Relaxed structures: R-3c AlF3(10-14) on I-42d CuInSe2(110)

3 cells of AlF3(10-14) on 2 of CuInSe2(110), with [3-2-1-1] along [1-10]; the film is strained by −1.2% and −3.4% in the plane and +0.3% along its normal. The learned potential PET-MAD placed the film on the substrate, for up to three pairs of terminations. DFT then relaxed up to 6 Å on each side of the interface, with the rest of the substrate held and the rest of the film rigid, and the same atoms of each slab alone.

The strained slab of R-3c AlF3(10-14) alone (48 Al and 144 F atoms), relaxed in r2SCAN+rVV10:
192
Lattice="4.7131 6.689 0 -9.4933 6.689 0 0 0 33.6" pbc="T T F"
F -3.41 3.565 6.938
F -6.063 6.916 6.937
F -1.349 6.949 6.923
F 3.281 6.952 6.872
F -3.311 10.302 6.852
F 1.278 3.574 6.956
Al -2.468 3.947 8.242
Al 2.244 3.949 8.241
Al -7.02 7.295 8.234
Al -2.286 7.292 8.241
Al 2.418 7.302 8.236
F -6.524 9.008 8.235
Al -2.463 10.646 8.225
F -1.755 2.311 8.268
F 1.734 5.649 8.275
F -7.727 5.655 8.254
F -2.988 5.65 8.251
F -1.783 8.996 8.286
F -5.672 4.463 9.091
F -0.951 4.461 9.096
F -8.55 7.792 9.082
F -3.818 7.786 9.087
F 0.911 7.806 9.1
F -5.721 11.141 9.083
F -3.342 3.643 9.743
F -6.153 6.998 9.742
F -1.412 6.981 9.747
F 3.322 6.989 9.722
F -3.374 10.337 9.711
F 1.391 3.646 9.751
Al 0.035 0.826 10.656
F -0.598 2.485 10.666
Al -4.773 4.172 10.67
Al -0.047 4.175 10.668
F -4.152 5.837 10.683
F 0.581 5.838 10.679
Al -4.719 7.518 10.667
Al 0.012 7.519 10.673
F -5.354 9.175 10.665
F -0.623 9.178 10.691
Al -4.803 10.861 10.654
F -4.178 12.522 10.671
F -6.21 4.654 11.628
F -1.482 4.653 11.631
F 3.263 4.655 11.631
F -8.032 7.991 11.632
F -3.291 8.005 11.631
F 1.442 8.001 11.635
F -3.833 3.878 12.204
F 0.892 3.885 12.206
F -5.661 7.237 12.203
F -0.93 7.216 12.2
F 3.807 7.224 12.191
F -3.856 10.568 12.189
F -1.787 2.683 13.163
Al -2.377 4.354 13.165
Al 2.358 4.354 13.165
F -7.698 6.027 13.167
F -2.962 6.027 13.167
F 1.773 6.027 13.167
Al -7.125 7.7 13.164
Al -2.389 7.7 13.164
Al 2.346 7.7 13.164
F -6.545 9.373 13.163
F -1.81 9.373 13.163
Al -2.399 11.043 13.165
F 0.931 1.464 14.157
F -5.682 4.805 14.158
F -0.947 4.805 14.158
F -3.827 8.153 14.157
F 0.909 8.153 14.157
F -5.705 11.494 14.158
F -3.312 4.034 14.673
F 1.424 4.034 14.673
F -6.182 7.384 14.668
F -1.446 7.384 14.668
F 3.289 7.384 14.668
F -3.334 10.723 14.673
Al 0.002 1.147 15.668
F -0.584 2.82 15.669
Al -4.746 4.493 15.667
Al -0.011 4.493 15.667
F -4.167 6.166 15.665
F 0.569 6.166 15.665
Al -4.756 7.836 15.668
Al -0.021 7.836 15.668
F -5.342 9.509 15.669
F -0.606 9.509 15.669
Al -4.769 11.182 15.667
F -4.189 12.855 15.665
F -6.184 4.946 16.66
F -1.448 4.946 16.66
F 3.287 4.946 16.66
F -8.062 8.287 16.66
F -3.326 8.287 16.66
F 1.409 8.287 16.66
F -0.933 0.828 17.175
F -3.803 4.177 17.17
F 0.932 4.177 17.17
F -5.691 7.517 17.175
F -0.956 7.517 17.175
F -3.826 10.866 17.17
F -1.788 2.959 18.168
Al -2.378 4.63 18.17
Al 2.358 4.63 18.17
F -7.699 6.302 18.172
F -2.964 6.302 18.172
F 1.772 6.302 18.172
Al -7.125 7.976 18.169
Al -2.39 7.976 18.169
Al 2.345 7.975 18.169
F -6.546 9.648 18.168
F -1.81 9.648 18.168
Al -2.4 11.319 18.17
F 0.93 1.739 19.162
F -5.683 5.08 19.163
F -0.948 5.08 19.163
F -3.827 8.428 19.162
F 0.908 8.428 19.162
F -5.706 11.769 19.163
F -3.313 4.31 19.678
F 1.423 4.31 19.678
F -6.183 7.66 19.672
F -1.447 7.66 19.672
F 3.288 7.66 19.672
F -3.335 10.999 19.678
Al 0.001 1.423 20.672
F -0.585 3.095 20.674
Al -4.747 4.769 20.672
Al -0.012 4.769 20.672
F -8.903 6.441 20.67
F -4.167 6.441 20.67
F 0.568 6.441 20.67
Al -4.757 8.112 20.672
Al -0.022 8.112 20.672
F -5.343 9.784 20.674
F -0.607 9.784 20.674
Al -4.769 11.458 20.672
F -6.207 5.249 21.642
F -1.471 5.249 21.642
F 3.264 5.249 21.642
F -8.032 8.592 21.639
F -3.296 8.592 21.639
F 1.439 8.592 21.639
F -0.901 1.126 22.209
F -3.842 4.47 22.208
F 0.894 4.47 22.208
F -5.659 7.815 22.209
F -0.924 7.815 22.209
F -3.864 11.159 22.208
F -1.774 3.297 23.156
Al -2.412 4.955 23.174
Al 2.324 4.955 23.174
F -7.719 6.638 23.154
F -2.984 6.638 23.154
F 1.752 6.638 23.154
Al -7.093 8.3 23.173
Al -2.357 8.3 23.173
Al 2.378 8.3 23.173
F -6.532 9.986 23.156
F -1.797 9.986 23.156
Al -2.434 11.644 23.174
F 0.975 2.144 24.105
F -5.726 5.492 24.112
F -0.99 5.492 24.112
F 3.745 5.492 24.112
F -3.783 8.834 24.105
F 0.953 8.834 24.105
F -1.432 1.332 24.744
F -3.314 4.679 24.747
F 1.422 4.679 24.747
F -6.19 8.021 24.744
F -1.454 8.021 24.744
F -3.336 11.368 24.747
Al 0.08 1.837 25.605
F -0.623 3.479 25.558
Al -4.826 5.178 25.61
Al -0.091 5.178 25.61
F -8.875 6.828 25.56
F -4.14 6.828 25.56
F 0.596 6.828 25.56
Al -4.678 8.526 25.605
Al 0.057 8.526 25.605
F -5.381 10.168 25.558
F -0.645 10.168 25.558
Al -4.848 11.867 25.61
F 0.941 2.187 26.972
F -5.661 5.513 26.997
F -0.925 5.513 26.997
F 3.81 5.513 26.997
F -3.817 8.876 26.972
F 0.919 8.876 26.972

The strained slab of R-3c AlF3(10-14) alone (48 Al and 144 F atoms), relaxed in r2SCAN+rVV10:
192
Lattice="4.7131 6.689 0 -9.4933 6.689 0 0 0 34.56" pbc="T T F"
F 0.801 4.32 7.218
F 3.31 7.181 7.229
F -3.055 5.057 7.302
F -7.107 6.405 7.312
F -0.786 8.68 7.27
F -4.613 9.498 7.272
F -3.688 3.065 8.605
Al -2.384 4.283 8.599
Al 0.84 5.236 8.589
F -0.946 5.327 8.627
F 2.618 5.288 8.635
Al 3.94 6.486 8.585
Al -7.065 7.437 8.602
F -5.285 7.528 8.606
F -8.848 7.568 8.617
Al -3.97 8.737 8.588
Al -0.755 9.678 8.586
F -2.535 9.792 8.61
F -1.399 3.012 9.444
F 0.808 6.828 9.447
F -2.989 7.469 9.443
F -7.101 9.048 9.44
F -4.57 11.926 9.447
F -5.503 4.587 9.451
F 0.852 4.283 10.08
F -2.962 4.998 10.106
F -7.051 6.52 10.11
F 3.346 7.231 10.076
F -0.742 8.744 10.087
F -4.549 9.459 10.095
F 0.43 2.031 11.03
Al -1.346 2.061 11.014
Al 1.831 3.118 11.013
Al -6.072 5.345 11.022
F -4.72 6.493 11.022
Al -2.944 6.53 11.017
F -1.169 6.494 11.013
Al 0.236 7.578 11.019
F 1.593 8.719 11.037
F -6.306 10.949 11.03
F -2.758 10.942 11.03
Al -4.533 10.985 11.02
F -1.376 3.567 11.988
F -5.139 4.156 11.981
F 1.17 6.395 11.986
F -2.973 8.038 11.98
F -6.734 8.619 11.985
F -4.557 12.494 11.985
F -1.311 1.073 12.545
F 1.234 3.909 12.543
F -2.885 5.547 12.547
F -6.657 6.137 12.555
F -0.356 8.365 12.55
F -4.485 10.006 12.552
F -3.344 3.222 13.519
Al -1.961 4.325 13.517
F -0.581 5.433 13.515
Al 1.19 5.44 13.518
F 2.962 5.451 13.519
Al 4.345 6.554 13.517
F -8.481 7.663 13.515
Al -6.71 7.67 13.518
F -4.937 7.681 13.519
Al -3.555 8.784 13.517
F -2.175 9.893 13.515
Al -0.403 9.899 13.518
F -1.051 3.123 14.51
F -5.173 4.708 14.51
F 1.134 6.938 14.51
F -2.644 7.583 14.51
F -6.766 9.168 14.51
F -4.238 12.042 14.51
F 1.204 4.452 15.025
F -2.576 5.106 15.02
F -6.696 6.681 15.025
F 3.731 7.336 15.02
F -0.39 8.911 15.025
F -4.169 9.565 15.02
F -2.808 2.135 16.017
Al -1.036 2.141 16.02
F 0.736 2.153 16.021
Al 2.119 3.256 16.019
Al -5.781 5.485 16.019
F -4.401 6.594 16.017
Al -2.63 6.601 16.02
F -0.858 6.612 16.021
Al 0.525 7.715 16.019
F -5.995 11.053 16.017
Al -4.223 11.06 16.02
F -2.451 11.071 16.021
F -1.093 3.64 17.012
F -4.871 4.284 17.012
F 1.435 6.514 17.012
F -2.686 8.099 17.012
F -6.464 8.743 17.012
F -4.28 12.558 17.012
F -1.023 1.153 17.528
F 1.504 4.037 17.522
F -2.616 5.613 17.528
F -6.396 6.267 17.522
F -0.089 8.496 17.522
F -4.21 10.072 17.528
F -3.084 3.313 18.524
Al -1.702 4.416 18.521
F -0.321 5.525 18.52
Al 1.45 5.532 18.523
F 3.222 5.543 18.524
Al 4.605 6.646 18.521
F -8.221 7.755 18.52
Al -6.45 7.761 18.523
F -4.678 7.773 18.524
Al -3.295 8.876 18.521
F -1.915 9.984 18.52
Al -0.143 9.991 18.523
F -0.791 3.215 19.514
F -4.913 4.8 19.515
F 1.393 7.03 19.515
F -2.385 7.675 19.514
F -6.506 9.26 19.515
F -3.978 12.134 19.514
F -0.723 0.739 20.025
F 1.464 4.544 20.03
F -2.316 5.198 20.025
F -6.436 6.773 20.03
F -0.13 9.003 20.03
F -3.909 9.657 20.025
F -2.548 2.226 21.022
Al -0.777 2.233 21.025
F 0.996 2.244 21.026
Al -5.521 5.577 21.024
F -4.141 6.686 21.022
Al -2.37 6.692 21.025
F -0.598 6.704 21.026
Al 0.785 7.807 21.024
Al -7.115 10.037 21.024
F -5.735 11.145 21.022
Al -3.963 11.152 21.025
F -2.191 11.163 21.026
F -0.813 3.772 21.975
F -4.559 4.388 22.007
F 1.747 6.617 22.007
F -2.406 8.231 21.975
F -6.153 8.847 22.007
F -3.999 12.69 21.975
F -0.728 1.279 22.556
F 1.787 4.11 22.56
F -2.322 5.738 22.556
F -6.113 6.34 22.56
F 0.194 8.569 22.56
F -3.915 10.197 22.556
Al -4.539 3.395 23.534
F -2.761 3.412 23.519
Al -1.391 4.541 23.514
Al 1.767 5.624 23.534
F 3.546 5.642 23.519
F -0.009 5.66 23.509
Al -9.291 6.771 23.514
F -7.909 7.889 23.509
Al -6.133 7.854 23.534
F -4.354 7.872 23.519
Al -2.984 9 23.514
F -1.602 10.119 23.509
F -0.407 3.346 24.412
F -2 7.806 24.412
F -3.594 12.265 24.412
F -4.508 4.881 24.537
F 1.798 7.11 24.537
F -6.102 9.34 24.537
F -0.375 0.801 25.085
F 1.808 4.666 25.098
F -1.968 5.261 25.085
F -6.092 6.896 25.098
F 0.215 9.125 25.098
F -3.562 9.72 25.085
F -2.154 2.292 25.939
F 1.388 2.256 25.856
Al -0.384 2.416 25.911
F -0.205 6.715 25.856
F -3.747 6.751 25.939
Al -1.977 6.875 25.911
F -5.341 11.211 25.939
F -1.798 11.174 25.856
Al -3.57 11.335 25.911
Al -5.174 5.664 26.005
Al 1.133 7.894 26.005
Al -6.767 10.123 26.005
F -0.309 3.449 27.205
F -1.902 7.908 27.205
F -3.495 12.367 27.205
F -4.928 5.334 27.601
F 1.379 7.563 27.601
F -6.521 9.793 27.601

The interface (48 Al, 22 Cu, 144 F, 22 In and 44 Se atoms), relaxed in r2SCAN+rVV10:
280
Lattice="4.7131 6.689 0 -9.4933 6.689 0 0 0 56" pbc="T T F"
Se -6.941 7.616 6.769
Se 0.162 7.616 6.769
Se -2.388 4.078 6.936
Se -4.778 10.767 6.936
In -9.012 6.515 7.641
In -1.908 6.515 7.641
Cu -6.826 9.763 7.658
Cu 0.277 9.763 7.658
Cu -6.184 6.815 8.878
Cu 0.919 6.815 8.878
Se -5.91 4.343 8.982
Se 1.193 4.343 8.982
In -1.187 3.265 9.083
In -3.577 9.954 9.083
Se -3.761 7.378 9.214
Se 3.342 7.378 9.214
Se -7.209 7.451 10.982
Se -0.106 7.451 10.982
In -4.744 3.377 11.105
In 2.359 3.377 11.105
Cu -2.399 6.683 11.089
Cu 4.705 6.683 11.089
Se -2.302 4.273 11.24
Se -4.692 10.962 11.24
Se -1.115 0.937 13.03
Se -3.506 7.626 13.03
Cu -1.195 3.345 13.154
In -5.942 6.689 13.154
In 1.161 6.689 13.154
Cu -3.585 10.034 13.154
Se 1.099 4.08 13.277
Se -1.291 10.769 13.277
Se -2.453 4.08 15.076
Se -4.843 10.769 15.076
In 0 0 15.199
Cu -4.747 3.344 15.199
Cu 2.357 3.344 15.199
In -2.39 6.689 15.199
Se -7.057 7.626 15.323
Se 0.046 7.626 15.323
Se -5.862 4.282 17.122
Se 1.241 4.282 17.122
In -1.195 3.345 17.245
Cu -5.942 6.689 17.245
Cu 1.161 6.689 17.245
In -3.585 10.034 17.245
Se -3.648 7.424 17.369
Se 3.455 7.424 17.369
Se -7.199 7.424 19.167
Se -0.096 7.424 19.167
Cu 0 0 19.291
In -4.747 3.344 19.291
In 2.357 3.344 19.291
Cu -2.39 6.689 19.291
Se -2.31 4.282 19.414
Se -4.701 10.971 19.414
Se -1.115 0.937 21.213
Se -3.506 7.626 21.213
Cu -1.195 3.345 21.336
In -5.942 6.689 21.336
In 1.161 6.689 21.336
Cu -3.585 10.034 21.336
Se 1.099 4.08 21.46
Se -1.291 10.769 21.46
Se -2.526 4.12 23.199
Cu -7.045 9.976 23.3
In -4.722 13.254 23.289
In -2.439 6.734 23.43
Cu -0.096 10.064 23.423
Se -4.75 10.659 23.363
Se -7.033 7.58 23.533
Se -0.003 7.662 23.5
Se 1.209 4.357 25.077
In -1.118 3.214 25.183
Se 3.355 7.336 25.306
Se -5.881 4.297 25.381
Cu -5.905 6.704 25.527
Cu 1.005 6.729 25.488
Se -3.628 7.411 25.666
In -3.6 10.033 25.699
Cu -2.031 6.367 27.035
Cu -4.709 13.326 27.035
In 0.284 9.707 27.13
In 2.162 3.583 27.309
Se -7.312 7.653 27.302
Se -2.069 3.999 27.424
Se 0.087 7.222 27.634
Se -4.918 11.1 27.791
F -1.255 1.031 28.536
F -1.199 10.24 28.612
F 0.95 4.641 28.813
F -3.424 6.05 28.818
F -3.404 8.675 29.106
F -6.058 5.894 29.505
Al -6.997 7.403 29.681
F 0.741 1.237 29.874
F -1.183 5.894 29.949
Al 0.612 5.964 29.999
F -5.771 8.608 29.981
F 2.369 6.253 30.142
Al -0.97 0.721 30.168
F -4.08 4.075 30.168
Al -5.896 4.17 30.235
Al -2.815 5.306 30.208
Al -4.237 9.588 30.224
F -2.961 10.86 30.316
F -1.803 1.953 31.06
F -1.117 9.272 31.121
F -5.216 10.78 31.138
F 0.576 4.745 31.258
F -3.63 6.409 31.264
F -7.273 6.877 31.316
F 0.385 7.288 31.306
F -2.096 4.354 31.591
F 4.332 6.529 31.597
F -5.779 4.968 31.849
F -3.725 8.834 31.757
F -7.391 9.48 31.766
F -3.734 2.761 32.562
F -1.83 7.318 32.613
Al -0.433 8.393 32.557
Al -1.97 2.869 32.661
F -0.225 2.867 32.716
Al 1.238 3.901 32.705
F 2.562 5.12 32.723
Al -5.183 11.734 32.691
Al -6.724 6.163 32.82
F -5.365 7.306 32.815
Al -3.603 7.346 32.77
F -3.407 11.74 32.755
F 0.265 5.087 33.73
F -3.537 5.819 33.715
F -7.677 7.363 33.722
F 2.778 8.035 33.656
F -1.297 9.588 33.673
F -5.136 10.236 33.686
F 0.18 7.567 34.07
F -2.061 3.84 34.162
F -5.206 12.751 34.187
F 1.785 3.188 34.273
F -6.12 5.421 34.297
F -3.556 8.299 34.256
F 0.037 1.653 35.211
F -4.319 3.9 35.207
Al -2.939 5.009 35.209
F -1.556 6.112 35.211
Al 0.216 6.123 35.21
F 1.988 6.13 35.207
Al 3.368 7.239 35.209
Al -7.684 8.353 35.21
F -5.912 8.36 35.207
Al -4.532 9.468 35.209
F -3.149 10.571 35.211
Al -1.377 10.583 35.21
F -2.256 1.751 36.202
F 0.273 4.625 36.202
F -3.849 6.21 36.202
F -7.627 6.855 36.202
F -1.321 9.085 36.202
F -5.442 10.67 36.202
F 1.796 2.652 36.717
F -2.324 4.228 36.712
F -6.104 4.882 36.717
F 3.982 6.457 36.712
F 0.202 7.112 36.717
F -3.918 8.687 36.712
Al -2.27 2.733 37.712
F -0.499 2.74 37.71
Al 0.881 3.848 37.711
F 2.264 4.951 37.714
Al -7.019 6.078 37.711
F -5.636 7.181 37.714
Al -3.864 7.192 37.712
F -2.092 7.199 37.71
Al -0.712 8.308 37.711
F 0.671 9.411 37.714
Al -5.457 11.652 37.712
F -3.686 11.658 37.71
F -0.029 5.05 38.704
F -3.807 5.694 38.704
F -7.929 7.279 38.704
F 2.499 7.924 38.704
F -1.622 9.509 38.704
F -5.401 10.153 38.704
F 1.496 3.067 39.215
F -2.284 3.721 39.22
F -6.404 5.296 39.215
F 4.023 5.951 39.22
F -0.098 7.526 39.215
F -3.877 8.18 39.22
F -0.222 1.561 40.216
F -4.579 3.809 40.212
Al -3.199 4.917 40.214
F -1.816 6.02 40.216
Al -0.044 6.032 40.215
F 1.728 6.038 40.212
Al 3.108 7.147 40.214
Al -7.944 8.261 40.215
F -6.172 8.268 40.212
Al -4.792 9.377 40.214
F -3.409 10.48 40.216
Al -1.637 10.491 40.215
F 0.013 4.533 41.207
F -4.109 6.118 41.207
F -7.887 6.763 41.207
F 2.198 8.348 41.207
F -1.58 8.993 41.207
F -5.702 10.578 41.207
F 1.536 2.56 41.722
F -2.584 4.136 41.717
F -6.364 4.79 41.722
F 3.722 6.365 41.717
F -0.057 7.02 41.722
F -4.178 8.595 41.717
Al -2.53 2.641 42.717
F -0.759 2.648 42.714
Al 0.621 3.756 42.716
F 2.004 4.859 42.718
Al -7.279 5.986 42.716
F -5.896 7.089 42.718
Al -4.123 7.101 42.717
F -2.352 7.107 42.714
Al -0.972 8.216 42.716
F 0.411 9.319 42.718
Al -5.717 11.56 42.717
F -3.945 11.567 42.714
F -0.3 4.961 43.699
F -4.088 5.578 43.684
F -8.2 7.19 43.699
F 2.219 7.808 43.684
F -1.893 9.42 43.699
F -5.681 10.037 43.684
F -2.56 3.611 44.246
F 3.746 5.84 44.246
F -4.154 8.07 44.246
F 1.214 2.998 44.255
F -6.686 5.227 44.255
F -0.379 7.457 44.255
F -0.545 1.452 45.168
F -4.9 3.686 45.182
Al -3.515 4.797 45.21
F -2.138 5.911 45.168
Al -0.363 5.931 45.216
F 1.406 5.915 45.182
Al 2.791 7.027 45.21
F -6.494 8.145 45.182
Al -8.263 8.16 45.216
Al -5.108 9.256 45.21
F -3.732 10.37 45.168
Al -1.956 10.39 45.216
F -0.405 4.424 46.185
F -4.509 5.931 46.172
F -8.305 6.654 46.185
F 1.798 8.16 46.172
F -1.998 8.883 46.185
F -6.102 10.39 46.172
F 1.208 2.384 46.785
F -2.94 4.081 46.781
F 3.367 6.311 46.781
F -0.386 6.843 46.785
F -4.533 8.54 46.781
F -1.979 11.302 46.785
F -1.148 2.507 47.505
F 1.585 4.78 47.51
F -6.315 7.009 47.51
F -2.741 6.966 47.505
F -0.009 9.239 47.51
F -4.335 11.425 47.505
Al -2.929 2.513 47.636
Al 0.239 3.616 47.637
Al -7.661 5.846 47.637
Al -4.522 6.972 47.636
Al -1.354 8.076 47.637
Al -6.116 11.432 47.636
F -0.062 3.972 49.214
F -7.962 6.202 49.214
F -4.553 6.539 49.203
F -1.656 8.431 49.214
F 1.754 8.769 49.203
F -6.146 10.999 49.203

The strained slab of R-3c AlF3(10-14) alone (48 Al and 144 F atoms), relaxed in r2SCAN+rVV10:
192
Lattice="4.7131 6.689 0 -9.4933 6.689 0 0 0 33.6" pbc="T T F"
F -5.703 5.02 6.797
F 4.419 6.555 6.821
F 0.607 7.265 6.805
F -3.467 8.796 6.825
F -1.841 4.228 6.886
F -7.29 9.617 6.886
F 0.388 1.799 8.183
F -3.954 3.986 8.191
Al -5.739 4.09 8.16
Al -2.511 5.023 8.172
F -1.211 6.242 8.16
F 2.355 6.218 8.19
Al 0.572 6.314 8.154
Al 3.781 7.283 8.162
F -5.548 8.452 8.169
Al -7.329 8.576 8.17
Al -4.119 9.517 8.159
F -2.806 10.728 8.199
F -1.916 1.856 9.01
F 0.613 4.726 9.02
F -3.496 6.303 9.009
F -7.29 6.964 9.004
F -0.99 9.187 9.014
F -5.105 10.768 9.016
F -5.747 5.037 9.648
F 0.553 7.258 9.645
F -3.54 8.778 9.649
F -1.93 4.319 9.676
F 4.371 6.551 9.658
F -7.333 9.482 9.678
F -3.73 2.824 10.601
Al -1.952 2.79 10.592
F -0.173 2.819 10.609
Al 1.179 3.969 10.595
F 2.577 5.064 10.605
Al -6.725 6.206 10.58
F -5.32 7.295 10.591
Al -3.546 7.254 10.58
F -1.773 7.283 10.604
Al -0.417 8.425 10.585
Al -5.143 11.717 10.586
F -3.368 11.746 10.598
F -3.519 5.745 11.543
F -7.659 7.392 11.547
F -1.354 9.609 11.55
F -5.114 10.209 11.549
F 0.241 5.154 11.551
F 2.785 7.97 11.55
F 1.763 3.187 12.131
F -2.008 3.764 12.127
F -6.144 5.408 12.111
F 0.171 7.64 12.118
F -3.6 8.236 12.112
F -5.188 12.69 12.12
F 0.038 1.636 13.088
F -4.319 3.884 13.084
Al -2.938 4.992 13.086
F -1.556 6.095 13.088
Al 0.217 6.107 13.087
F 1.988 6.114 13.084
Al 3.368 7.222 13.086
Al -7.683 8.337 13.087
F -5.912 8.343 13.084
Al -4.532 9.452 13.086
F -3.149 10.555 13.088
Al -1.377 10.566 13.087
F -2.255 1.734 14.079
F 0.273 4.609 14.079
F -3.849 6.194 14.079
F -7.627 6.838 14.079
F -1.32 9.068 14.079
F -5.442 10.653 14.079
F 1.796 2.635 14.594
F -2.324 4.211 14.589
F -6.104 4.865 14.594
F 3.983 6.441 14.589
F 0.203 7.095 14.594
F -3.917 8.67 14.589
Al -2.27 2.716 15.589
F -0.498 2.723 15.586
Al 0.882 3.832 15.588
F 2.264 4.935 15.59
Al -7.018 6.061 15.588
F -5.636 7.164 15.59
Al -3.863 7.176 15.589
F -2.092 7.182 15.586
Al -0.712 8.291 15.588
F 0.671 9.394 15.59
Al -5.457 11.635 15.589
F -3.685 11.642 15.586
F -0.029 5.033 16.581
F -3.807 5.677 16.581
F -7.929 7.263 16.581
F 2.5 7.907 16.581
F -1.622 9.492 16.581
F -5.4 10.137 16.581
F 1.496 3.05 17.091
F -2.283 3.704 17.097
F -6.404 5.28 17.091
F 4.023 5.934 17.097
F -0.097 7.51 17.091
F -3.877 8.164 17.097
F -0.222 1.544 18.093
F -4.578 3.792 18.089
Al -3.198 4.901 18.09
F -1.815 6.004 18.093
Al -0.043 6.015 18.091
F 1.728 6.022 18.089
Al 3.108 7.13 18.09
Al -7.943 8.245 18.091
F -6.172 8.251 18.089
Al -4.792 9.36 18.09
F -3.409 10.463 18.093
Al -1.637 10.474 18.091
F 0.013 4.517 19.084
F -4.109 6.102 19.083
F -7.887 6.746 19.084
F 2.198 8.332 19.083
F -1.58 8.976 19.084
F -5.702 10.561 19.083
F 1.536 2.544 19.599
F -2.584 4.119 19.594
F -6.363 4.773 19.599
F 3.723 6.349 19.594
F -0.057 7.003 19.599
F -4.177 8.579 19.594
Al -2.53 2.625 20.594
F -0.758 2.631 20.591
Al 0.622 3.74 20.593
F 2.005 4.843 20.595
Al -7.278 5.969 20.593
F -5.895 7.072 20.595
Al -4.123 7.084 20.594
F -2.352 7.091 20.591
Al -0.972 8.199 20.593
F 0.411 9.302 20.595
Al -5.716 11.543 20.594
F -3.945 11.55 20.591
F -0.299 4.944 21.576
F -4.087 5.561 21.56
F -8.199 7.174 21.576
F 2.219 7.791 21.56
F -1.893 9.403 21.576
F -5.681 10.021 21.56
F 1.215 2.981 22.132
F -2.56 3.594 22.123
F -6.685 5.211 22.132
F 3.747 5.824 22.123
F -0.379 7.44 22.132
F -4.153 8.053 22.123
F -0.544 1.435 23.045
F -2.138 5.894 23.045
F -3.731 10.354 23.045
F -4.9 3.669 23.059
Al -3.515 4.78 23.087
Al -0.362 5.914 23.093
F 1.407 5.899 23.059
Al 2.792 7.01 23.087
Al -8.262 8.144 23.093
F -6.493 8.129 23.059
Al -5.108 9.24 23.087
Al -1.956 10.373 23.093
F -4.508 5.914 24.049
F 1.798 8.144 24.049
F -6.102 10.373 24.049
F -0.404 4.407 24.062
F -8.304 6.637 24.062
F -1.998 8.867 24.062
F 1.208 2.367 24.662
F -2.939 4.064 24.657
F 3.367 6.294 24.657
F -0.385 6.826 24.662
F -4.533 8.524 24.657
F -1.979 11.286 24.662
F -1.147 2.49 25.382
F 1.585 4.763 25.387
F -2.741 6.949 25.382
F -6.315 6.993 25.387
F -0.008 9.222 25.387
F -4.334 11.409 25.382
Al -2.929 2.496 25.513
Al 0.24 3.6 25.514
Al -7.66 5.829 25.514
Al -4.522 6.956 25.513
Al -1.354 8.059 25.514
Al -6.115 11.415 25.513
F -0.062 3.955 27.091
F -7.962 6.185 27.091
F -4.552 6.523 27.08
F -1.655 8.415 27.091
F 1.754 8.752 27.08
F -6.146 10.982 27.08
